Relaxed structures: C2/c PrNbO4(22-1) on Fd-3m Si(111)

1 cell of PrNbO4(22-1) on 4 of Si(111), with [1-10] along [1-21]; the film is strained by −0.1% and −3.0% in the plane and +2.8% along its normal. The learned potential PET-MAD placed the film on the substrate, for up to three pairs of terminations. DFT then relaxed up to 6 Å on each side of the interface, with the rest of the substrate held and the rest of the film rigid, and the same atoms of each slab alone.

The interface (4 H, 12 Nb, 48 O, 12 Pr and 64 Si atoms), relaxed in r2SCAN+rVV10:
140
Lattice="0 6.6516 0 -7.6806 0 0 0 0 60.48" pbc="T T F"
H -7.669 0.006 7.867
H -3.829 0.006 7.867
H -5.749 3.332 7.867
H -1.909 3.332 7.867
Si -7.672 0.004 9.361
Si -3.832 0.004 9.361
Si -5.752 3.33 9.361
Si -1.912 3.33 9.361
Si -5.753 1.111 10.117
Si -1.913 1.111 10.117
Si -7.673 4.437 10.117
Si -3.833 4.437 10.117
Si -5.751 1.112 12.466
Si -1.911 1.112 12.466
Si -7.671 4.438 12.466
Si -3.831 4.438 12.466
Si -7.671 2.22 13.246
Si -3.831 2.22 13.246
Si -5.751 5.546 13.246
Si -1.911 5.546 13.246
Si -3.84 2.217 15.593
Si 0 2.217 15.593
Si -5.76 5.543 15.593
Si -1.92 5.543 15.593
Si -3.84 0 16.376
Si 0 0 16.376
Si -5.76 3.326 16.376
Si -1.92 3.326 16.376
Si -3.84 0 18.728
Si 0 0 18.728
Si -5.76 3.326 18.728
Si -1.92 3.326 18.728
Si -5.76 1.109 19.512
Si -1.92 1.109 19.512
Si -3.84 4.434 19.512
Si 0 4.434 19.512
Si -5.76 1.109 21.864
Si -1.92 1.109 21.864
Si -3.84 4.434 21.864
Si 0 4.434 21.864
Si -3.84 2.217 22.648
Si 0 2.217 22.648
Si -5.76 5.543 22.648
Si -1.92 5.543 22.648
Si -3.84 2.217 24.999
Si 0 2.217 24.999
Si -5.76 5.543 24.999
Si -1.92 5.543 24.999
Si -3.84 0 25.783
Si 0 0 25.783
Si -5.76 3.326 25.783
Si -1.92 3.326 25.783
Si -1.923 3.357 28.117
Si -7.664 6.649 28.14
Si -3.831 6.633 28.15
Si -5.755 3.343 28.15
Si -1.911 1.145 28.842
Si -5.738 1.122 28.902
Si -3.828 4.416 29.002
Si -0.013 4.431 28.952
Si -5.791 1.051 31.24
Si -1.853 1.177 31.162
Si -7.678 4.351 31.32
Si -3.883 4.402 31.414
Si -1.909 5.626 31.919
Si -3.835 2.083 32.073
Si -5.828 5.521 32.127
Si -7.638 2.134 32.211
O -1.895 6.246 33.507
O -3.859 1.78 33.805
O -1.912 4.124 34.865
Pr -5.302 6.527 34.921
Pr -7.285 3.323 35.037
O -4.903 4.167 34.965
Nb -3.408 3.127 35.17
Nb -1.56 6.385 35.308
O -7.476 5.665 35.5
O -1.333 1.573 35.685
O -3.287 6.21 36.043
O -5.709 1.851 36.267
O -3.325 3.049 37.032
O -5.697 5.951 37.443
O -7.656 3.59 37.453
O -1.289 6.133 37.706
Nb -7.303 5.29 38.129
Nb -5.447 1.765 38.151
Pr -1.594 1.874 38.188
Pr -3.564 5.179 38.245
O -3.856 0.917 38.664
O -7.061 1.111 38.897
O -5.238 3.452 38.905
O -1.971 3.847 39.56
O -7.081 5.182 39.972
O -1.981 1.314 40.587
O -3.951 5.6 40.612
O -5.272 1.429 40.971
Nb -3.611 0.64 41.296
Pr -5.552 3.842 41.315
Pr -7.489 0.467 41.372
Nb -1.75 3.669 41.391
O -0.09 2.882 41.721
O -3.382 3.002 42.104
O -1.401 5.357 42.078
O -5.955 5.782 42.715
O -3.384 0.465 43.126
O -5.965 3.249 43.741
O -0.254 0.883 43.767
O -1.575 3.364 44.126
Pr -3.792 2.402 44.527
Nb -7.595 2.575 44.451
Nb -5.734 5.604 44.545
Pr -1.855 5.777 44.469
O -4.074 4.817 44.876
O -5.384 0.641 45.232
O -7.366 4.936 45.258
O -2.258 1.065 45.869
O -7.367 2.4 46.28
O -2.262 5.141 46.93
O -4.118 2.786 46.973
O -5.49 5.305 47.276
Pr -5.82 1.066 47.636
Nb -2.03 0.926 47.71
Pr -0.042 4.369 47.717
Nb -3.854 4.477 47.684
O -0.374 0.118 47.989
O -3.648 0.263 48.463
O -1.655 2.602 48.454
O -6.087 3.057 49.012
O -3.545 4.363 49.526
O -6.103 0.353 50.064
O -0.551 4.789 50.078
O -1.851 0.674 50.468
Pr -1.94 2.967 50.784
Pr -4.076 6.35 50.82
Nb -5.841 2.917 50.863
Nb -0.159 6.486 50.857
O -4.218 2.032 51.319
O -7.462 2.19 51.477
O -5.517 4.564 51.564
O -0.27 6.105 52.55

The strained slab of C2/c PrNbO4(22-1) alone (12 Nb, 48 O and 12 Pr atoms), relaxed in r2SCAN+rVV10:
72
Lattice="0 6.6516 0 -7.6806 0 0 0 0 33.6" pbc="T T F"
O -1.423 0.133 7.187
O -3.767 1.685 8.217
O -1.834 4.067 8.259
O -5.088 4.223 8.418
Nb -3.45 3.35 8.886
Nb -1.487 6.463 8.882
Pr -7.352 3.355 8.998
Pr -5.209 6.572 8.97
O -7.452 5.663 9.285
O -1.077 1.514 9.646
O -3.19 5.867 9.703
O -5.76 1.921 10.226
O -3.217 3.211 10.743
O -7.644 3.686 11.308
O -5.65 6.011 11.289
O -1.274 6.182 11.752
Pr -1.581 1.917 12.012
Nb -7.293 5.381 12.022
Nb -5.438 1.803 12.066
Pr -3.481 5.207 12.094
O -3.802 0.961 12.439
O -7.05 1.137 12.8
O -5.165 3.491 12.776
O -1.927 3.876 13.432
O -7.037 5.211 13.843
O -1.938 1.343 14.458
O -3.908 5.629 14.484
O -5.228 1.458 14.843
Pr -7.445 0.496 15.244
Nb -3.568 0.669 15.168
Pr -5.509 3.871 15.186
Nb -1.707 3.698 15.262
O -0.046 2.911 15.593
O -1.357 5.386 15.949
O -3.339 3.031 15.975
O -5.911 5.811 16.586
O -3.34 0.494 16.997
O -0.211 0.912 17.638
O -5.921 3.278 17.612
O -1.531 3.393 17.997
Nb -7.551 2.604 18.322
Pr -1.812 5.806 18.34
Pr -3.748 2.431 18.398
Nb -5.69 5.633 18.417
O -4.03 4.846 18.747
O -5.341 0.67 19.103
O -7.322 4.965 19.129
O -2.214 1.094 19.74
O -7.324 2.429 20.151
O -4.074 2.815 20.844
O -2.219 5.17 20.802
O -5.446 5.334 21.147
Pr -5.776 1.095 21.508
Nb -1.987 0.955 21.581
Pr -7.679 4.398 21.588
Nb -3.811 4.506 21.556
O -0.33 0.147 21.86
O -3.604 0.292 22.334
O -1.611 2.631 22.325
O -6.043 3.086 22.883
O -3.501 4.392 23.397
O -6.059 0.383 23.935
O -0.507 4.818 23.95
O -1.807 0.703 24.34
Nb -5.798 2.946 24.734
Pr -1.897 2.996 24.655
Pr -4.032 6.379 24.691
Nb -0.116 6.515 24.729
O -4.174 2.061 25.19
O -7.419 2.219 25.348
O -5.474 4.593 25.435
O -0.226 6.134 26.421
